Relaxed surfaces of Ti (P63/mmc)

Miller indices refer to the conventional cell with roughly a = 2.9 Å, c = 4.7 Å. A slab's termination, or an adsorbate's site, needn't be the most stable one. Unless it was free, the lattice is the bulk crystal's, which may come from another functional.

A (10-10) slab (Ti12), relaxed in r2SCAN:
12
Lattice="2.9355 0 0 0 4.6376 0 0 0 28.2586" pbc="T T F"
Ti 1.468 3.478 7.441
Ti 0 1.159 8.264
Ti 0 3.478 9.884
Ti 1.468 1.159 10.744
Ti 1.468 3.478 12.423
Ti 0 1.159 13.28
Ti 0 3.478 14.978
Ti 1.468 1.159 15.835
Ti 1.468 3.478 17.515
Ti 0 1.159 18.375
Ti 0 3.478 19.995
Ti 1.468 1.159 20.818

A (10-13) slab (Ti24), relaxed in r2SCAN:
24
Lattice="2.9355 0 0 1.4678 8.9261 0 0 0 29.4495" pbc="T T F"
Ti 2.936 0.514 7.486
Ti 2.936 4.194 7.712
Ti 2.936 7.132 8.616
Ti 1.468 2.244 9.012
Ti 1.468 4.954 9.913
Ti 1.468 8.912 10.197
Ti 2.936 2.789 11.375
Ti 2.936 6.852 11.515
Ti 1.468 0.602 12.642
Ti 1.468 4.708 12.84
Ti 1.468 7.356 13.95
Ti 2.936 2.516 14.175
Ti 2.936 5.188 15.275
Ti 1.468 0.348 15.5
Ti 1.468 2.996 16.61
Ti 1.468 7.102 16.807
Ti 2.936 0.851 17.935
Ti 2.936 4.915 18.074
Ti 2.936 7.717 19.252
Ti 1.468 2.749 19.536
Ti 1.468 5.459 20.437
Ti 2.936 0.571 20.834
Ti 2.936 3.509 21.737
Ti 2.936 7.189 21.963
